Relaxed structures: MgSc2Ge2

In MgSc2Ge2, every Ge atom was replaced by Sn or Pb. Each began in the structure of MgSc2Ge2, and the atoms and the lattice relaxed within its symmetry.

MgSc2Ge2 (P4/mbm), relaxed in optPBE-vdW (VASP):
{"group": "P4/mbm", "cell": {"a": 7.008, "c": 3.986}, "sites": [["Ge", "4h", 0.1265, 0.3735, 0.5], ["Mg", "2b", 0, 0, 0.5], ["Sc", "4g", 0.1761, 0.6761, 0]]}

MgSc2Sn2 (P4/mbm), relaxed in PBEsol (VASP):
{"group": "P4/mbm", "cell": {"a": 7.397, "c": 4.149}, "sites": [["Mg", "2b", 0, 0, 0.5], ["Sc", "4g", 0.1715, 0.6715, 0], ["Sn", "4h", 0.1339, 0.3661, 0.5]]}

MgSc2Sn2 (P4/mbm), relaxed in optPBE-vdW (VASP):
{"group": "P4/mbm", "cell": {"a": 7.486, "c": 4.217}, "sites": [["Mg", "2b", 0, 0, 0.5], ["Sc", "4g", 0.1719, 0.6719, 0], ["Sn", "4h", 0.1345, 0.3655, 0.5]]}

MgSc2Pb2 (P4/mbm), relaxed in PBEsol (VASP):
{"group": "P4/mbm", "cell": {"a": 7.539, "c": 4.206}, "sites": [["Mg", "2b", 0, 0, 0.5], ["Pb", "4h", 0.1383, 0.3617, 0.5], ["Sc", "4g", 0.1693, 0.6693, 0]]}

MgSc2Pb2 (P4/mbm), relaxed in optPBE-vdW (VASP):
{"group": "P4/mbm", "cell": {"a": 7.644, "c": 4.277}, "sites": [["Mg", "2b", 0, 0, 0.5], ["Pb", "4h", 0.1392, 0.3608, 0.5], ["Sc", "4g", 0.1694, 0.6694, 0]]}

MgSc2Sn2 (P4/mbm), held on the lattice of MgSc2Ge2, relaxed in r2SCAN (VASP):
{"group": "P4/mbm", "cell": {"a": 6.968, "c": 3.977}, "sites": [["Mg", "2b", 0, 0, 0.5], ["Sc", "4g", 0.1715, 0.6715, 0], ["Sn", "4h", 0.1356, 0.3644, 0.5]]}

MgSc2Sn2 (P4/mbm), held on the lattice of MgSc2Ge2, relaxed in PBEsol (VASP):
{"group": "P4/mbm", "cell": {"a": 6.935, "c": 3.923}, "sites": [["Mg", "2b", 0, 0, 0.5], ["Sc", "4g", 0.1707, 0.6707, 0], ["Sn", "4h", 0.1357, 0.3643, 0.5]]}

MgSc2Sn2 (P4/mbm), held on the lattice of MgSc2Ge2, relaxed in optPBE-vdW (VASP):
{"group": "P4/mbm", "cell": {"a": 7.008, "c": 3.986}, "sites": [["Mg", "2b", 0, 0, 0.5], ["Sc", "4g", 0.1709, 0.6709, 0], ["Sn", "4h", 0.1362, 0.3638, 0.5]]}
